Relaxed crystal structures

Sr2TiO4 (I4/mmm), relaxed in HSE06:
{"group": "I4/mmm", "cell": {"a": 3.881, "c": 12.549}, "sites": [["Sr", "4e", 0, 0, 0.3546], ["Ti", "2a", 0, 0, 0], ["O", "4c", 0, 0.5, 0], ["O", "4e", 0, 0, 0.1573]]}

SrAl2O4 (P21), relaxed in HSE06:
{"group": "P2_1", "cell": {"a": 5.163, "b": 8.828, "c": 8.466, "beta": 93.55}, "sites": [["Sr", "2a", 0.2009, 0, 0.0281], ["Sr", "2a", 0.2534, 0.993, 0.4862], ["Al", "2a", 0.2032, 0.322, 0.3189], ["Al", "2a", 0.2207, 0.3225, 0.7075], ["Al", "2a", 0.2734, 0.6529, 0.2003], ["Al", "2a", 0.2856, 0.6599, 0.8108], ["O", "2a", 0.0611, 0.1942, 0.8248], ["O", "2a", 0.0919, 0.8237, 0.7974], ["O", "2a", 0.1001, 0.5063, 0.7346], ["O", "2a", 0.1194, 0.2757, 0.5115], ["O", "2a", 0.3497, 0.5005, 0.3265], ["O", "2a", 0.3547, 0.6058, 0.0085], ["O", "2a", 0.4126, 0.1758, 0.2694], ["O", "2a", 0.4387, 0.8196, 0.2638]]}

BaSr2MgSi2O8 (P-3m1), relaxed in HSE06:
{"group": "P-3m1", "cell": {"a": 5.501, "c": 7.009}, "sites": [["Ba", "1a", 0, 0, 0], ["Sr", "2d", "1/3", "2/3", 0.3372], ["Mg", "1b", 0, 0, 0.5], ["Si", "2d", "1/3", "2/3", 0.7707], ["O", "2d", "1/3", "2/3", 0.9987], ["O", "6i", 0.1753, 0.8247, 0.6776]]}
